Relaxed point defects in TeMgBa2O6 (Fm-3m)

Each is one defect in a periodic cell, named by the atoms that it adds and removes. Nearby atoms may have rearranged, and its site needn't be the most stable one. Unless it was free, the lattice is the bulk crystal's, which may come from another functional.

O in place of one Mg atom (Ba12Mg5O37Te6, charge -2), loosely relaxed in r2SCAN:
60
Lattice="8.1375 4.0687 -4.0687 4.0687 -8.1375 -4.0687 -4.0687 -4.0687 -8.1375" pbc="T T T"
Ba 6.12 -6.126 -14.253
O 2.15 -8.178 -12.273
Te 4.1 -8.168 -12.306
O 6.062 -8.135 -12.322
O 4.07 -6.219 -12.276
O 6.069 -4.145 -12.285
O 8.174 -5.957 -12.189
Mg 4.046 -4.086 -12.223
Te 7.938 -4.036 -12.174
O 4.091 -1.94 -12.173
Te 4.096 0.007 -12.165
O 4.171 -8.186 -10.451
O 0.092 -4.09 -10.273
Ba 2.127 -10.21 -10.222
O 7.888 -4.076 -10.245
Ba 2.059 -2.057 -10.194
O 4.091 0.009 -10.241
Ba 2.177 -6.262 -10.056
Ba 6.029 -6.211 -10.074
O 4.087 -4.036 -10.074
Ba 6.078 -2.013 -10.149
O 0.055 -8.125 -10.021
O 2.683 -8.525 -8.458
O 8.224 -6.197 -8.156
Mg 0.023 -4.099 -8.167
Mg 8.14 -4.103 -8.175
O 0.035 -1.977 -8.25
O 6.221 -0.054 -8.177
O -0.242 -6.182 -8.139
O 4.09 -5.89 -8.106
O -2.099 -4.063 -8.112
O 10.28 -4.057 -8.111
O 2.13 -4.038 -8.129
Te 4.074 -4.017 -8.12
O 6.017 -4.009 -8.099
O 4.057 -2.095 -8.136
O 8.179 -1.993 -8.135
Te 8.178 -0.077 -8.146
Mg 4.093 0.02 -8.121
O 1.692 -7.743 -7.772
Ba 6.237 2.151 -6.258
Ba 6.06 -6.184 -6.188
O 4.065 -3.998 -6.17
O 8.126 -0.057 -6.205
O 8.155 -4.082 -6.081
Ba 6.12 -2.041 -6.102
Ba 2.166 -6.017 -6.022
O 0.069 -4.163 -6.028
Ba 1.996 -1.971 -6.046
O 4.161 -0.001 -6.031
O 4.093 -8.109 -5.898
O 0.109 -2.296 -4.106
O 4.168 -1.957 -4.065
O 2.294 -0.011 -4.083
Te 4.175 -0.009 -4.079
O 6.085 -0.003 -4.078
O 4.104 -6.176 -4.004
O 2.005 -4.148 -4.015
Mg 4.125 -4.047 -4.044
Ba 1.979 -1.937 -2.138

O in place of one Mg atom (Ba12Mg5O37Te6, charge -4), loosely relaxed in r2SCAN:
60
Lattice="8.1375 4.0687 -4.0687 4.0687 -8.1375 -4.0687 -4.0687 -4.0687 -8.1375" pbc="T T T"
Ba 6.102 -6.106 -14.243
O 2.078 -8.158 -12.31
Te 4.04 -8.168 -12.338
O 6.029 -8.167 -12.293
O 4.059 -6.182 -12.288
O 8.008 -6.043 -12.193
Mg 4.066 -4.072 -12.206
O 6.08 -4.074 -12.203
Te 7.974 -4.069 -12.207
O 4.076 -1.959 -12.127
Te 4.095 0.023 -12.076
O 4.053 -8.151 -10.469
O 0.118 -4.085 -10.24
O 8.009 -4.083 -10.234
Ba 2.034 -2.038 -10.17
Ba 6.102 -2.035 -10.174
O 4.081 0.009 -10.172
Ba 2.151 -10.055 -10.06
O -0.123 -8.126 -10.107
O 4.058 -3.988 -10.094
Ba 2.131 -6.231 -10.047
Ba 5.97 -6.235 -10.041
O -0.121 -6.17 -8.153
Mg 8.136 -4.114 -8.18
O -0.035 -1.991 -8.243
O 6.178 -0.089 -8.161
Te 8.164 -0.136 -8.163
O 1.702 -8.143 -8.135
O 4.051 -8.139 -8.147
O 8.261 -6.173 -8.15
O 4.053 -5.805 -8.125
Mg -0.001 -4.074 -8.138
O 2.081 -3.966 -8.119
O 6.027 -3.984 -8.112
O 10.247 -4.047 -8.053
Te 4.041 -3.938 -8.111
O 4.056 -2.034 -8.126
O 8.148 -2.039 -8.148
Mg 4.068 0.04 -8.095
O -2.083 -4.054 -8.035
Ba 2.148 -6.217 -6.223
Ba 5.989 -6.222 -6.211
O 4.035 -3.964 -6.152
O 8.146 -0.086 -6.181
Ba 6.233 2.163 -6.235
O 0.03 -4.178 -6.053
O 8.124 -4.084 -6.106
Ba 6.102 -2.039 -6.1
Ba 1.918 -1.927 -5.985
O 4.192 0.009 -6.036
O 4.084 -8.129 -5.808
O 1.986 -4.178 -4.088
Mg 4.067 -4.07 -4.067
O 0.015 -2.337 -4.079
O 4.185 -1.969 -4.054
O 2.361 0.001 -4.07
Te 4.226 -0.004 -4.067
O 6.12 0 -4.072
O 4.1 -6.156 -3.965
Ba 1.939 -1.916 -2.156

O in place of one Mg atom (Ba12Mg5O37Te6, charge -1, atomic moments summing to 0.9 μB), loosely relaxed in r2SCAN:
60
Lattice="8.1375 4.0687 -4.0687 4.0687 -8.1375 -4.0687 -4.0687 -4.0687 -8.1375" pbc="T T T"
Ba 6.105 -6.13 -14.252
O 2.126 -8.161 -12.273
Te 4.067 -8.156 -12.294
O 6.032 -8.129 -12.28
O 4.061 -6.206 -12.271
O 8.222 -5.959 -12.203
Mg 4.056 -4.081 -12.217
O 6.107 -4.115 -12.247
Te 7.974 -4.064 -12.199
O 4.076 -1.954 -12.165
Te 4.079 -0.008 -12.161
O 4.101 -8.157 -10.426
Ba 2.106 -10.246 -10.256
O 0.076 -4.087 -10.27
O 8.063 -4.078 -10.286
Ba 2.118 -6.115 -10.163
Ba 2.042 -2.04 -10.17
Ba 6.089 -2.032 -10.157
O 4.093 0 -10.236
Ba 6.015 -6.199 -10.083
O 4.072 -4.027 -10.087
O 0.088 -8.13 -10.023
O 2.886 -8.494 -8.46
O 8.211 -6.194 -8.159
Mg 0.029 -4.082 -8.165
Mg 8.139 -4.098 -8.155
O 0.006 -1.964 -8.223
O 6.209 -0.058 -8.162
O -0.073 -6.223 -8.138
O 4.059 -5.881 -8.127
O -2.102 -4.094 -8.108
O 10.268 -4.065 -8.089
O 2.117 -4.018 -8.135
Te 4.061 -4.01 -8.131
O 6.016 -4.024 -8.139
O 4.065 -2.093 -8.141
O 8.167 -1.991 -8.14
Te 8.157 -0.073 -8.139
Mg 4.086 -0.001 -8.119
O 1.876 -7.823 -7.853
Ba 6.043 -6.177 -6.184
O 4.065 -4.003 -6.183
O 8.131 -0.063 -6.196
O 8.139 -4.077 -6.069
Ba 6.104 -2.05 -6.113
Ba 1.981 -1.976 -6.053
Ba 6.184 2.045 -6.118
Ba 2.14 -6.018 -6.025
O 0.044 -4.143 -6.021
O 4.144 0.007 -6.029
O 4.065 -8.133 -5.889
Mg 4.113 -4.047 -4.067
O 0.052 -2.279 -4.074
O 4.147 -1.951 -4.064
O 2.273 -0.005 -4.082
Te 4.149 -0.006 -4.077
O 6.069 0 -4.079
O 4.1 -6.189 -4.007
O 1.982 -4.125 -4.025
Ba 1.968 -1.942 -2.129

O in place of one Mg atom (Ba12Mg5O37Te6, charge -3, atomic moments summing to 0.8 μB), loosely relaxed in r2SCAN:
60
Lattice="8.1375 4.0687 -4.0687 4.0687 -8.1375 -4.0687 -4.0687 -4.0687 -8.1375" pbc="T T T"
Ba 6.093 -6.105 -14.243
O 2.098 -8.17 -12.302
Te 4.046 -8.177 -12.329
O 6.01 -8.172 -12.284
O 4.058 -6.214 -12.277
O 7.996 -6.032 -12.192
Mg 4.067 -4.072 -12.206
O 6.071 -4.074 -12.203
Te 7.961 -4.071 -12.205
O 4.076 -1.93 -12.137
Te 4.089 0.034 -12.086
O 4.051 -8.185 -10.472
O 0.133 -4.085 -10.25
O 7.996 -4.084 -10.245
Ba 2.043 -2.039 -10.17
Ba 6.092 -2.035 -10.173
O 4.08 0.014 -10.183
Ba 2.11 -10.084 -10.089
O -0.136 -8.127 -10.093
O 4.058 -4.003 -10.063
Ba 2.129 -6.238 -10.04
Ba 5.975 -6.243 -10.035
O -0.135 -6.184 -8.15
O 8.275 -6.18 -8.151
Mg 8.136 -4.113 -8.18
O -0.028 -1.985 -8.245
O 8.148 -2.026 -8.153
O 6.194 -0.078 -8.169
Te 8.158 -0.123 -8.174
O 1.676 -8.144 -8.132
O 4.065 -8.137 -8.144
O 4.05 -5.807 -8.091
Mg -0.001 -4.079 -8.145
O 2.099 -3.976 -8.108
Te 4.046 -3.95 -8.101
O 6.009 -3.996 -8.106
O 10.262 -4.04 -8.062
O 4.056 -2.047 -8.123
Mg 4.067 0.04 -8.096
O -2.101 -4.042 -8.042
Ba 2.108 -6.189 -6.192
Ba 6.026 -6.197 -6.186
O 4.041 -3.964 -6.156
O 8.145 -0.072 -6.211
Ba 6.228 2.168 -6.238
O 8.123 -4.087 -6.094
Ba 6.111 -2.039 -6.102
O 0.024 -4.178 -6.05
Ba 1.957 -1.954 -6.014
O 4.206 0.009 -6.029
O 4.083 -8.096 -5.806
O 1.967 -4.167 -4.098
Mg 4.067 -4.064 -4.06
O 0.016 -2.334 -4.113
O 4.201 -1.96 -4.055
O 2.389 0 -4.072
Te 4.242 -0.003 -4.068
O 6.132 0 -4.072
O 4.093 -6.158 -3.963
Ba 1.939 -1.907 -2.164

O in place of one Te atom (Ba12Mg6O37Te5, charge -2, atomic moments summing to 1.7 μB), loosely relaxed in r2SCAN:
60
Lattice="8.1375 4.0687 -4.0687 4.0687 -8.1375 -4.0687 -4.0687 -4.0687 -8.1375" pbc="T T T"
Ba 6.293 -6.164 -14.365
O 2.182 -8.073 -12.249
Te 4.108 -8.123 -12.238
O 6.033 -8.114 -12.18
O 4.105 -6.2 -12.219
Mg 4.096 -4.19 -12.236
O 6.238 -4.103 -12.172
Te 8.167 -4.064 -12.165
O 4.045 -2.256 -12.197
O 8.175 -5.994 -12.149
Ba 1.873 -10.272 -10.319
O 4.083 -8.108 -10.29
O 0.006 -4.073 -10.252
Ba 2.201 -1.955 -10.29
Ba 5.957 -1.901 -10.326
Ba 2.012 -6.109 -10.16
Ba 6.114 -6.09 -10.167
O 8.157 -4.078 -10.23
O 0.015 -8.085 -10.027
O 4.064 -4.149 -10.044
O 4.037 0.02 -10.027
O 11.721 -4.115 -8.606
Mg 4.003 -8.168 -8.268
O 10.314 -4.078 -8.336
O -1.893 -4.067 -8.166
Mg 7.989 -4.057 -8.164
O 8.167 -1.951 -8.152
O 1.959 -8.129 -8.118
O 0.041 -6.202 -8.089
O 8.148 -6.198 -8.139
O 4.047 -6.03 -8.081
O 2.133 -4.066 -8.131
Te 4.067 -4.078 -8.122
O 5.99 -4.098 -8.114
Mg 0.078 -4.035 -8.125
O 4.074 -2.152 -8.132
O 0.046 -1.899 -8.147
Mg 4.091 0 -8.065
O 6.218 -0.02 -8.094
Te 8.144 0.002 -8.119
O 4.052 -4.012 -6.206
O 8.143 -0.065 -6.203
O 8.212 -4.047 -6.051
Ba 2.011 -2.023 -6.093
Ba 6.116 -2.047 -6.115
Ba 6.137 1.966 -6.057
O 3.834 -8.155 -5.966
Ba 2.066 -6.047 -6.035
O 0.015 -4.028 -5.974
O 4.019 -0.012 -5.972
Ba 5.965 -6.189 -5.911
O 4.063 -5.881 -4.073
O 1.922 -4.009 -4.055
O 4.011 -1.927 -4.054
O 5.961 -0.078 -4.072
Mg 4.024 -3.951 -4.041
O -0.018 -2.113 -4.017
O 2.083 0.021 -4.014
Te 4.034 0 -4.028
Ba 1.91 -1.97 -1.847

O in place of one Te atom (Ba12Mg6O37Te5, charge -4, atomic moments summing to 1.8 μB), loosely relaxed in r2SCAN:
60
Lattice="8.1375 4.0687 -4.0687 4.0687 -8.1375 -4.0687 -4.0687 -4.0687 -8.1375" pbc="T T T"
Ba 6.283 -6.151 -14.31
O 2.157 -8.081 -12.221
Te 4.082 -8.128 -12.209
O 4.083 -6.192 -12.191
Mg 4.089 -4.164 -12.237
O 6.227 -4.098 -12.165
O 4.004 -2.249 -12.214
O 6 -8.099 -12.118
O 8.154 -5.982 -12.143
Ba 1.841 -10.37 -10.361
Ba 5.915 -1.812 -10.394
O 4.055 -8.105 -10.27
O 0.057 -4.078 -10.305
Ba 2.21 -1.949 -10.256
Ba 2.01 -6.115 -10.16
Ba 6.125 -6.079 -10.158
O 8.176 -4.07 -10.237
O 4.071 -4.098 -10.057
O -0.016 -8.085 -10.039
O 4.006 0.009 -9.954
Mg 4.009 -8.184 -8.244
O 1.931 -8.138 -8.181
O 8.184 -6.197 -8.17
O 4.055 -5.989 -8.168
O 11.464 -4.055 -8.153
Te 0.018 -8.124 -8.109
O 0.058 -6.208 -8.107
O -1.828 -4.059 -8.146
Mg 0.089 -4.075 -8.129
O 2.139 -4.057 -8.147
Te 4.076 -4.069 -8.135
O 6.002 -4.079 -8.125
Mg 7.994 -4.059 -8.145
O 10.082 -4.074 -8.128
O 4.072 -2.148 -8.106
O 8.173 -1.967 -8.136
O 0.057 -1.898 -8.128
O 6.227 -0.037 -8.104
Mg 4.088 0.033 -8.04
O 4.022 -8.145 -6.32
O 4.056 -4.036 -6.215
O 8.156 -0.063 -6.221
Ba 2.009 -2.045 -6.09
Ba 6.125 -2.046 -6.124
Ba 6.282 2.104 -6.051
Ba 2.19 -6.182 -6.02
O 0.055 -4.094 -5.995
O 8.185 -4.032 -6.008
O 4.081 -0.013 -6.012
Ba 5.903 -6.317 -5.885
O 4.022 -5.884 -4.06
Te 0.019 -4.095 -4.079
O 1.931 -4.023 -4.068
O -0.015 -2.165 -4.117
O 4.053 -1.934 -4.099
O 6 -0.087 -4.105
O 2.157 0.017 -4.121
Te 4.082 0.005 -4.076
Mg 4.009 -3.96 -4.02
Ba 1.842 -1.847 -1.831

O in place of one Te atom (Ba12Mg6O37Te5, charge -6), loosely relaxed in r2SCAN:
60
Lattice="8.1375 4.0687 -4.0687 4.0687 -8.1375 -4.0687 -4.0687 -4.0687 -8.1375" pbc="T T T"
Ba 6.308 -6.289 -14.425
Te 4.051 -8.114 -12.188
O 2.134 -8.042 -12.15
O 4.067 -6.176 -12.203
Mg 4.111 -4.171 -12.231
O 6.257 -4.156 -12.179
O 4.105 -2.284 -12.154
O 5.977 -8.093 -12.102
O 8.219 -5.984 -12.057
Te 8.188 -4.074 -12.119
Ba 1.803 -10.4 -10.351
Ba 2.249 -1.803 -10.364
Ba 5.895 -1.81 -10.374
O 4.04 -8.027 -10.266
O 0.012 -4.097 -10.304
O 8.068 -4.028 -10.211
Ba 2.013 -6.082 -10.126
Ba 6.139 -6.079 -10.149
O 0.088 -8.09 -9.969
O 4.09 -4.184 -10.016
O 4.04 0.013 -9.906
Mg 3.994 -8.186 -8.335
O 8.107 -6.246 -8.187
O 0.07 -6.215 -8.081
O 4.047 -6.031 -8.075
O -1.788 -4.089 -8.123
Mg 0.105 -4.065 -8.101
O 2.131 -4.082 -8.133
Te 4.064 -4.101 -8.1
O 5.985 -4.107 -8.069
Mg 7.99 -4.072 -8.091
O 4.068 -2.18 -8.101
O 8.098 -1.894 -8.064
O 6.195 -0.031 -8.112
Te 8.102 0.034 -8.129
O 1.975 -8.092 -8.028
O 9.867 -4.057 -8.01
O 0.032 -1.89 -8.046
Mg 4.13 0.057 -8.014
O 4.027 -4.017 -6.181
O 8.107 0.042 -6.209
Ba 2.014 -2.052 -6.101
Ba 6.129 -2.021 -6.117
O 0.065 -4.126 -5.984
O 4.143 -0.081 -6.017
O 8.053 -4.074 -5.941
Ba 5.841 -6.362 -5.802
Ba 2.028 -6.136 -5.845
Ba 6.368 2.311 -5.805
O 3.775 -7.813 -5.5
O -0.091 -2.144 -4.271
O 2.177 -0.046 -4.268
O 4.08 -1.953 -4.062
O 5.999 -0.082 -4.06
Te 4.077 -0.011 -4.081
O 4.031 -5.807 -3.956
O 1.899 -3.947 -4.014
Mg 4.048 -3.944 -4.006
O 0.414 -0.379 -2.479
Ba 2.042 -2.057 -1.775

O in place of one Te atom (Ba12Mg6O37Te5, charge -1, atomic moments summing to 2.6 μB), loosely relaxed in r2SCAN:
60
Lattice="8.1375 4.0687 -4.0687 4.0687 -8.1375 -4.0687 -4.0687 -4.0687 -8.1375" pbc="T T T"
Ba 6.266 -6.17 -14.343
O 2.169 -8.088 -12.239
Te 4.099 -8.137 -12.232
O 6.03 -8.133 -12.187
O 4.105 -6.213 -12.215
O 8.164 -6.007 -12.175
Mg 4.121 -4.212 -12.195
O 6.229 -4.102 -12.187
Te 8.156 -4.068 -12.183
O 3.993 -2.227 -12.243
Ba 1.906 -10.282 -10.291
O 4.076 -8.125 -10.288
Ba 2.152 -1.961 -10.252
Ba 6.019 -1.942 -10.263
Ba 2.02 -6.107 -10.159
Ba 6.112 -6.107 -10.165
O 0.002 -4.064 -10.244
O 8.135 -4.077 -10.243
O 4.06 -0.015 -10.062
O 0.014 -8.095 -10.045
O 4.077 -4.129 -10.046
O 10.305 -4.055 -8.359
Mg 4.004 -8.156 -8.272
O -1.915 -4.12 -8.168
Mg 7.986 -4.06 -8.158
O 1.949 -8.139 -8.13
O 0.035 -6.205 -8.1
O 8.145 -6.191 -8.132
O 4.051 -6.025 -8.09
O 2.134 -4.06 -8.137
Te 4.067 -4.077 -8.121
O 5.993 -4.092 -8.113
Mg 0.086 -4.044 -8.116
O 4.081 -2.152 -8.126
O 0.031 -1.916 -8.144
O 8.158 -1.942 -8.134
Mg 4.092 -0.025 -8.066
O 6.22 -0.018 -8.089
Te 8.144 0.011 -8.107
O 4.053 -4.025 -6.2
O 8.145 -0.038 -6.173
Ba 2.049 -6.041 -6.058
Ba 2.02 -2.024 -6.089
Ba 6.118 -2.04 -6.098
Ba 6.096 1.993 -6.093
O 3.828 -8.135 -5.965
O 8.198 -4.059 -6.043
O 0.019 -4.036 -5.965
O 4.035 -0.009 -5.973
Ba 5.989 -6.178 -5.945
O 3.564 -8.054 -4.559
O 4.084 -5.904 -4.053
Mg 4.038 -3.948 -4.051
O 5.987 -0.041 -4.057
O 1.925 -4.008 -4.037
O -0.019 -2.108 -4.019
O 4.036 -1.919 -4.043
O 2.096 0.015 -4.016
Te 4.047 0.01 -4.03
Ba 1.94 -1.979 -1.896

O in place of one Te atom (Ba12Mg6O37Te5, charge -3, atomic moments summing to 2.7 μB), loosely relaxed in r2SCAN:
60
Lattice="8.1375 4.0687 -4.0687 4.0687 -8.1375 -4.0687 -4.0687 -4.0687 -8.1375" pbc="T T T"
Ba 6.273 -6.15 -14.314
O 2.164 -8.081 -12.217
Te 4.087 -8.132 -12.217
O 6.014 -8.114 -12.151
O 4.094 -6.195 -12.201
Mg 4.091 -4.169 -12.232
O 6.223 -4.104 -12.173
O 4.023 -2.258 -12.191
O 8.164 -5.98 -12.147
Ba 1.876 -10.301 -10.299
O 4.064 -8.117 -10.275
O 0.014 -4.07 -10.274
Ba 2.191 -1.962 -10.253
Ba 5.941 -1.882 -10.335
Ba 2.007 -6.104 -10.16
Ba 6.125 -6.089 -10.163
O 8.162 -4.057 -10.242
O 4.074 -4.097 -10.056
O -0.02 -8.082 -10.043
O 4.039 0.018 -9.961
Mg 4.015 -8.174 -8.245
O 1.923 -8.127 -8.192
O 8.167 -6.197 -8.152
O 4.06 -5.986 -8.166
O 10.097 -4.081 -8.151
O 11.459 -4.066 -8.202
Te 0.009 -8.117 -8.114
O 0.025 -6.189 -8.109
O -1.875 -4.069 -8.143
Mg 0.091 -4.062 -8.108
O 2.135 -4.056 -8.143
Te 4.072 -4.067 -8.136
O 6.001 -4.076 -8.129
Mg 7.988 -4.065 -8.145
O 4.077 -2.147 -8.111
O 8.168 -1.971 -8.145
O 0.042 -1.908 -8.13
O 6.233 -0.033 -8.102
Mg 4.113 0.026 -8.034
O 4.03 -8.133 -6.329
O 4.064 -4.042 -6.216
O 8.164 -0.064 -6.224
Ba 2.019 -2.041 -6.091
Ba 6.124 -2.043 -6.115
Ba 6.267 2.096 -6.055
Ba 2.177 -6.175 -6.034
O 0.043 -4.095 -6.002
O 8.176 -4.046 -6.014
O 4.09 -0.006 -6.004
Ba 5.915 -6.274 -5.935
Te 0.02 -4.1 -4.084
O 1.938 -4.033 -4.067
O -0.012 -2.168 -4.119
O 4.049 -1.935 -4.08
O 5.989 -0.072 -4.071
O 2.151 0.015 -4.121
Te 4.07 0.004 -4.062
O 4.053 -5.889 -4.041
Mg 4.026 -3.961 -4.03
Ba 1.824 -1.871 -1.859

O in place of one Te atom (Ba12Mg6O37Te5, charge -5, atomic moments summing to 0.9 μB), loosely relaxed in r2SCAN:
60
Lattice="8.1375 4.0687 -4.0687 4.0687 -8.1375 -4.0687 -4.0687 -4.0687 -8.1375" pbc="T T T"
Ba 6.314 -6.294 -14.428
O 2.155 -8.062 -12.167
Te 4.078 -8.108 -12.187
O 4.07 -6.176 -12.177
Mg 4.124 -4.173 -12.237
O 6.252 -4.148 -12.206
O 4.078 -2.292 -12.199
O 5.991 -8.083 -12.103
O 8.208 -5.995 -12.082
Te 8.176 -4.089 -12.145
Ba 2.259 -1.825 -10.364
Ba 5.893 -1.799 -10.396
Ba 1.829 -10.4 -10.341
O 0.046 -4.102 -10.294
O 4.046 -8.074 -10.249
Ba 6.132 -6.077 -10.155
O 8.067 -4.045 -10.235
Ba 2.021 -6.093 -10.133
O 0.078 -8.113 -10.003
O 4.082 -4.168 -10.013
O 4.051 0.012 -9.924
Mg 4.001 -8.174 -8.287
O 8.093 -6.253 -8.162
O -1.776 -4.062 -8.16
O 0.067 -6.228 -8.101
O 4.056 -6.026 -8.058
Mg 0.108 -4.052 -8.128
O 2.13 -4.087 -8.115
Te 4.068 -4.088 -8.098
O 5.996 -4.11 -8.075
Mg 8.004 -4.05 -8.137
O 9.894 -4.074 -8.093
O 4.072 -2.171 -8.103
O 0.052 -1.883 -8.081
O 8.084 -1.902 -8.12
O 6.204 0.013 -8.072
Te 8.115 0.026 -8.108
O 1.97 -8.117 -8.036
Mg 4.12 0.049 -8.035
O 4.339 -8.376 -6.389
O 4.045 -4.019 -6.183
O 8.137 -0.031 -6.198
Ba 2.014 -2.042 -6.096
Ba 6.127 -2.029 -6.122
O 0.042 -4.056 -5.967
O 8.092 -4.053 -5.957
O 4.082 -0.052 -6.004
Ba 5.987 -6.268 -5.854
Ba 2 -6.114 -5.916
Ba 6.267 2.167 -5.871
O 3.739 -7.809 -5.249
O -0.032 -2.125 -4.116
O 4.06 -1.965 -4.064
O 5.984 -0.086 -4.091
O 2.142 -0.048 -4.14
Te 4.063 -0.026 -4.062
O 4.072 -5.845 -4.036
O 1.911 -3.995 -4.031
Mg 4.045 -3.964 -4.033
Ba 1.998 -2.024 -1.798

O in place of one Te atom (Ba12Mg6O37Te5, charge +1, atomic moments summing to 2.4 μB), loosely relaxed in r2SCAN:
60
Lattice="8.1375 4.0687 -4.0687 4.0687 -8.1375 -4.0687 -4.0687 -4.0687 -8.1375" pbc="T T T"
Ba 6.139 -6.131 -14.238
O 4.132 -2.204 -12.302
O 2.107 -8.181 -12.238
Te 4.058 -8.172 -12.245
O 6.005 -8.167 -12.218
O 4.057 -6.244 -12.222
O 8.166 -6.012 -12.159
Mg 4.08 -4.21 -12.171
O 6.222 -4.113 -12.21
Te 8.147 -4.09 -12.203
O 4.054 -8.173 -10.311
O 0.016 -4.056 -10.271
O 8.137 -4.039 -10.255
Ba 1.957 -10.245 -10.187
Ba 2.018 -6.118 -10.192
Ba 6.111 -6.096 -10.172
Ba 2.108 -2.022 -10.247
Ba 6.035 -1.973 -10.224
O 0.014 -8.179 -10.096
O 4.069 -4.094 -10.054
O 3.972 -0.065 -9.997
Mg 4.035 -8.128 -8.303
O 10.394 -3.957 -8.252
O 0.005 -6.223 -8.171
Mg 0.123 -4.067 -8.165
Mg 7.968 -4.043 -8.16
O 0.001 -1.963 -8.161
O 1.953 -8.149 -8.145
O 8.164 -6.168 -8.139
O 4.046 -6.032 -8.127
O 2.131 -4.071 -8.147
Te 4.06 -4.09 -8.122
O 5.982 -4.094 -8.117
O 4.07 -2.166 -8.09
O 8.134 -1.928 -8.111
O 6.217 0.018 -8.097
Te 8.148 0.021 -8.103
O -1.878 -3.987 -8.034
Mg 4.101 -0.013 -7.994
O 4.044 -4.101 -6.177
O 8.155 0.007 -6.16
Ba 6.084 -6.147 -6.07
Ba 1.956 -6.05 -6.141
Ba 2.019 -2.036 -6.095
Ba 6.1 -2.036 -6.1
Ba 6.137 2.055 -6.057
O 8.158 -4.086 -6.047
O 0.024 -4.028 -5.964
O 4.044 0.01 -5.976
O 3.949 -8.006 -5.854
O 3.684 -7.76 -4.431
O 3.929 -6.336 -4.167
Mg 4.029 -3.908 -4.079
O 4.029 -1.911 -4.058
O 5.989 -0.033 -4.074
O 1.949 -4.051 -4.023
O 0.007 -2.095 -4.012
O 2.108 0.03 -4.038
Te 4.063 0.022 -4.049
Ba 2.008 -1.973 -1.964

Ba in place of one O atom (Ba13Mg6O35Te6, charge +2), loosely relaxed in r2SCAN:
60
Lattice="8.1375 4.0687 -4.0687 4.0687 -8.1375 -4.0687 -4.0687 -4.0687 -8.1375" pbc="T T T"
Ba 6.102 -6.214 -14.26
O 4.051 -2.107 -12.277
O 2.079 -8.174 -12.195
O 5.968 -8.174 -12.193
Te 3.988 -8.072 -12.19
O 4.014 -6.193 -12.208
O 8.101 -6.105 -12.171
Mg 4.049 -4.161 -12.236
O 6.15 -4.18 -12.184
Te 8.077 -4.2 -12.18
Ba 2.038 -2.087 -10.731
O 0.01 -4.012 -10.445
O 3.997 -8.111 -10.25
O 8.08 -4.14 -10.25
Ba 6.038 -6.155 -10.182
Ba 1.926 -6.127 -10.167
O 4.011 -0.064 -10.205
Ba 1.939 -10.122 -10.054
O -0.056 -8.242 -10.052
O 3.971 -4.097 -10.071
Ba 5.97 -2.188 -10.091
O 8.065 -6.217 -8.275
Mg 8.077 -4.089 -8.184
O 10.307 -4.084 -8.207
O 3.936 -2.132 -8.168
Mg 2.009 -1.966 -8.168
Mg 4.079 0.006 -8.151
O 1.884 -8.245 -8.145
Mg 3.968 -8.117 -8.12
O -0.029 -6.397 -8.135
O 3.936 -6.01 -8.135
Ba -0.622 -4.121 -8.145
Te 3.988 -4.106 -8.144
O 5.912 -4.085 -8.148
O 2.068 -3.926 -8.141
O 8.06 -2.05 -8.084
O 0.084 -1.829 -8.056
O 6.127 -0.102 -8.07
Te 8.043 -0.131 -8.017
Ba 5.99 -6.026 -6.237
O 3.981 -4.065 -6.218
O 4.021 -8.136 -6.124
Ba 1.979 -6.163 -6.075
Ba 6.012 -2.092 -6.084
O 3.923 -0.126 -6.067
O 8.074 -0.124 -6.132
Ba 6.093 2.018 -6.146
O 8.087 -4.124 -5.99
O -0.034 -4.141 -5.821
Ba 1.905 -2.149 -5.607
O 5.93 -0.074 -4.209
Te 3.991 -0.041 -4.176
O 4.043 -6.138 -4.097
O 2.052 -0.017 -4.066
Mg 4.039 -4.144 -4.011
O -0.084 -2.229 -3.965
O 3.982 -1.997 -4.032
O 1.871 -4.156 -3.941
Ba 1.899 -2.226 -2.037
Te 0.052 0.009 -0.054

Ba in place of one O atom (Ba13Mg6O35Te6, charge +4), loosely relaxed in r2SCAN:
60
Lattice="8.1375 4.0687 -4.0687 4.0687 -8.1375 -4.0687 -4.0687 -4.0687 -8.1375" pbc="T T T"
Ba 6.009 -6.118 -14.194
O 2.106 -8.163 -12.204
O 5.973 -8.215 -12.195
Te 4.035 -8.122 -12.192
O 4.047 -6.211 -12.194
O 8.079 -6.063 -12.222
Mg 4.046 -4.142 -12.177
O 6.128 -4.111 -12.244
Te 8.061 -4.137 -12.212
O 4.245 -1.834 -12.225
O 4.113 -0.011 -10.364
O 4.061 -8.179 -10.264
O 8.065 -4.121 -10.284
O 0.036 -4.028 -10.299
Ba 1.986 -6.126 -10.169
Ba 6.072 -6.121 -10.189
Ba 2.001 -2.068 -10.169
O -0.055 -8.204 -10.101
O 4.084 -4.078 -10.065
Ba 1.959 -10.039 -10.041
Ba 6.031 -2.225 -10.009
Ba -1.366 -4.288 -8.38
Mg 4.056 -8.112 -8.162
O -0.071 -6.299 -8.158
O 2.178 -4.207 -8.235
Mg 8.05 -4.086 -8.155
O 10.064 -4.09 -8.183
Te 11.88 -4.072 -8.154
O 8.088 -1.974 -8.169
Te 8.06 -0.061 -8.156
O 6.141 -0.034 -8.163
O 1.891 -8.178 -8.12
O 8.13 -6.168 -8.142
O 4.094 -6.023 -8.127
Te 4.068 -4.092 -8.137
O 5.997 -4.05 -8.106
O 3.982 -2.156 -8.118
O -0.105 -1.954 -8.13
Mg 4.039 -0.022 -8.14
Mg 0.878 -3.336 -7.366
Ba 6.072 -5.918 -6.27
Ba 1.958 -6.162 -6.181
O 3.995 -4.073 -6.207
O 8.101 -0.043 -6.228
Ba 6.037 1.971 -6.175
Ba 6.094 -2.026 -6.066
O -0.156 -4.135 -6.041
O 8.123 -4.089 -5.984
O 4.087 0.035 -5.994
O 4.196 -8.151 -5.936
Ba 2.252 -1.754 -5.878
O 1.879 -4.14 -4.199
O 4.182 -6.303 -4.096
Mg 4.1 -4.107 -4.11
O -0.018 -2.186 -4.134
O 4.103 -1.906 -4.058
Te 4.109 0.057 -4.055
O 6.037 0.062 -4.07
O 2.146 0.01 -4.018
Ba 1.967 -2.355 -2.298
